Relaxed structures from a DFT study of these cases:
- the reaction Al(Me2amd)* + F* + H(Me2amd)(g) → Al(Me2amd)2* + HF(g) (Me2amd = N,N'-dimethylacetamidinate) at a top Al atom (originally bonded to 3 F and 3 O) on fluorinated α-Al2O3(0001), with 10.2 F per nm²
- the reaction Al(Me2amd)2* + F* → Al vacancy + AlF(Me2amd)2(g) (Me2amd = N,N'-dimethylacetamidinate) at a top Al atom (originally bonded to 3 F and 3 O) on fluorinated α-Al2O3(0001), with 10.2 F per nm²
- the reaction Al* + 3 F* → Al vacancy + AlF3(g) at a top Al atom (originally bonded to 3 F and 3 O) on fluorinated α-Al2O3(0001), with 10.2 F per nm²
- the reaction Al* + 3 F* + 2 H(Me2amd)(g) → Al vacancy + AlF(Me2amd)2(g) + 2 HF(g) (Me2amd = N,N'-dimethylacetamidinate) at a top Al atom (originally bonded to 3 F and 3 O) on fluorinated α-Al2O3(0001), with 10.2 F per nm²
- a top Al atom (originally bonded to 3 F and 3 O) carrying 1 Me2amd (the surface has 1 F fewer; Me2amd = N,N'-dimethylacetamidinate) on fluorinated α-Al2O3(0001), with 10.2 F per nm²
- a top Al atom (originally bonded to 3 F and 3 O) carrying 2 Me2amd (the surface has 2 F fewer; Me2amd = N,N'-dimethylacetamidinate) on fluorinated α-Al2O3(0001), with 10.2 F per nm²

They can include metastable forms and reference structures, such as a clean host or a free molecule. Learned potentials proposed many of the starting structures, and made any amorphous part.

A slab (Al56C8F26H18N4O70), relaxed in r2SCAN+rVV10 with the first 42 atoms held:
182
Lattice="12.5758 0 0 -6.2879 10.891 0 0 0 30" pbc="T T F"
F 8.126 1.446 6.001
F 3.639 3.002 6.001
F -0.848 4.56 6
F 7.23 6.113 6.001
F 2.74 7.672 6
F -1.755 9.225 6
F 6.331 10.783 6
Al 0.031 0.167 7.603
Al 8.114 1.724 7.604
Al 3.624 3.28 7.603
Al -0.867 4.836 7.604
Al 7.217 6.391 7.604
Al 2.726 7.947 7.604
Al -1.766 9.503 7.603
F 8.436 0.029 8.319
F 3.944 1.584 8.319
F -0.547 3.14 8.318
F 7.538 4.697 8.318
F 3.046 6.253 8.318
F -1.445 7.808 8.318
F 6.639 9.364 8.318
O 11.106 0.622 8.385
O 1.325 1.072 8.357
O 6.614 2.178 8.385
O 9.409 2.628 8.357
O 2.123 3.734 8.385
O 4.918 4.184 8.357
O -2.368 5.29 8.385
O 0.427 5.74 8.357
O 5.716 6.846 8.385
O -4.065 7.295 8.357
O 1.225 8.402 8.385
O 4.02 8.852 8.357
O -3.267 9.957 8.384
O -0.472 10.407 8.357
Al 5.508 1.033 9.221
Al 1.017 2.589 9.221
Al 9.102 4.145 9.221
Al 4.61 5.701 9.221
Al 0.118 7.257 9.221
Al -4.372 8.813 9.221
Al 3.712 10.369 9.221
Al 2.67 0.477 9.54
Al 10.749 2.03 9.542
Al 6.252 3.581 9.548
Al 1.764 5.132 9.548
Al -2.728 6.692 9.538
Al 5.359 8.248 9.538
Al 0.868 9.808 9.537
O 4.3 0.106 10.468
O 6.818 0.52 10.498
O 9.616 0.905 10.476
O -0.205 1.671 10.463
O 2.325 2.082 10.486
O 5.128 2.453 10.477
O 7.882 3.223 10.471
O 10.407 3.641 10.491
O 0.622 4.011 10.48
O 3.387 4.779 10.463
O 5.916 5.197 10.474
O 8.714 5.569 10.471
O -1.111 6.335 10.467
O 1.42 6.748 10.477
O 4.219 7.125 10.462
O 6.986 7.891 10.462
O -3.066 8.304 10.484
O -0.273 8.684 10.468
O 2.496 9.447 10.461
O 5.021 9.868 10.49
O -4.752 10.24 10.466
Al 0.03 0.025 11.285
Al 8.093 1.572 11.312
Al 3.607 3.121 11.323
Al -0.894 4.68 11.314
Al 7.189 6.226 11.289
Al 2.708 7.78 11.278
Al -1.783 9.349 11.28
Al 5.394 1.05 11.847
Al 0.892 2.61 11.839
Al 8.95 4.162 11.824
Al 4.462 5.69 11.821
Al -0.016 7.236 11.806
Al -4.495 8.804 11.806
Al 3.601 10.363 11.801
O 11.179 0.515 12.643
O 1.076 0.959 12.649
O 3.877 1.672 12.643
O 9.195 2.512 12.645
O 2.196 3.61 12.642
O 4.703 4.059 12.625
O 0.191 5.604 12.627
O 5.759 6.742 12.613
O 8.299 7.156 12.636
O 1.27 8.288 12.591
O 3.799 8.703 12.628
O 6.575 9.478 12.625
O -3.194 9.847 12.613
O 8.401 0.152 12.653
O 6.708 2.039 12.668
O -0.635 3.215 12.69
O 7.438 4.808 12.651
O -2.319 5.149 12.669
O 2.951 6.353 12.656
O -1.516 7.914 12.657
O -0.676 10.277 12.7
Al 2.696 0.558 13.527
Al 10.756 2.086 13.526
Al 5.432 8.343 13.542
Al 0.967 9.895 13.486
Al 6.282 3.659 13.643
Al 1.803 5.188 13.644
Al -2.668 6.783 13.585
Al 8.08 1.608 13.945
Al 3.539 3.112 13.938
Al -0.951 4.648 13.929
Al 7.078 6.247 13.869
Al 2.581 7.766 13.853
Al -1.882 9.318 13.874
Al 6.2 10.858 13.891
F 7 0.391 14.706
O 2.488 1.94 14.731
F 5.098 2.739 14.725
F 0.594 4.282 14.726
O 1.477 6.686 14.743
O 6.777 7.78 14.721
O -3.026 8.234 14.737
O 2.236 9.302 14.687
O 5.059 9.73 14.689
F -2.244 10.8 14.72
O 7.678 3.131 14.774
O 10.502 3.475 14.824
O 3.193 4.658 14.774
O 5.998 5.149 14.766
F 8.651 5.694 14.75
O -1.346 6.185 14.775
F 4.136 7.254 14.813
F -0.362 8.809 14.844
O 9.662 1.111 14.919
O -4.834 10.535 14.872
O -0.393 1.445 15.019
Al 3.534 10.254 15.347
Al -4.561 8.814 15.424
Al 4.477 5.565 15.492
Al -0.038 7.089 15.48
Al 8.944 4.017 15.58
Al 1.271 1.31 15.747
Al 10.903 2.087 16.303
H 7.96 1.11 16.905
H -2.815 6.986 16.886
F -0.615 3.255 16.958
H 1.772 8.762 16.985
F 4.479 5.843 17.121
F -0.077 7.311 17.115
F -4.603 8.849 17.084
N 9.199 2.787 17.154
N 9.307 4.987 17.207
N 3.487 9.926 17.163
F 1.57 1.26 17.356
H 3.161 7.843 17.57
C 2.65 8.809 17.619
C 8.21 1.83 17.678
C -2.984 6.314 17.721
N 11.189 0.761 17.784
C 9.364 3.922 17.939
H 7.288 2.345 17.957
C 4.347 10.469 18.025
H -2.088 6.313 18.341
H -3.835 6.695 18.29
H 8.592 1.277 18.54
H 2.297 8.97 18.638
H -0.316 2.317 18.703
C -0.639 1.313 18.936
H 0.255 0.732 19.154
H 4.453 8.66 19.168
C 4.671 9.717 19.285
C 9.596 3.909 19.403
H 5.725 9.831 19.526
H -1.918 4.107 19.573
H 11.298 1.333 19.825
H 9.352 2.946 19.841
H 9.028 4.699 19.894
H 4.097 10.095 20.135
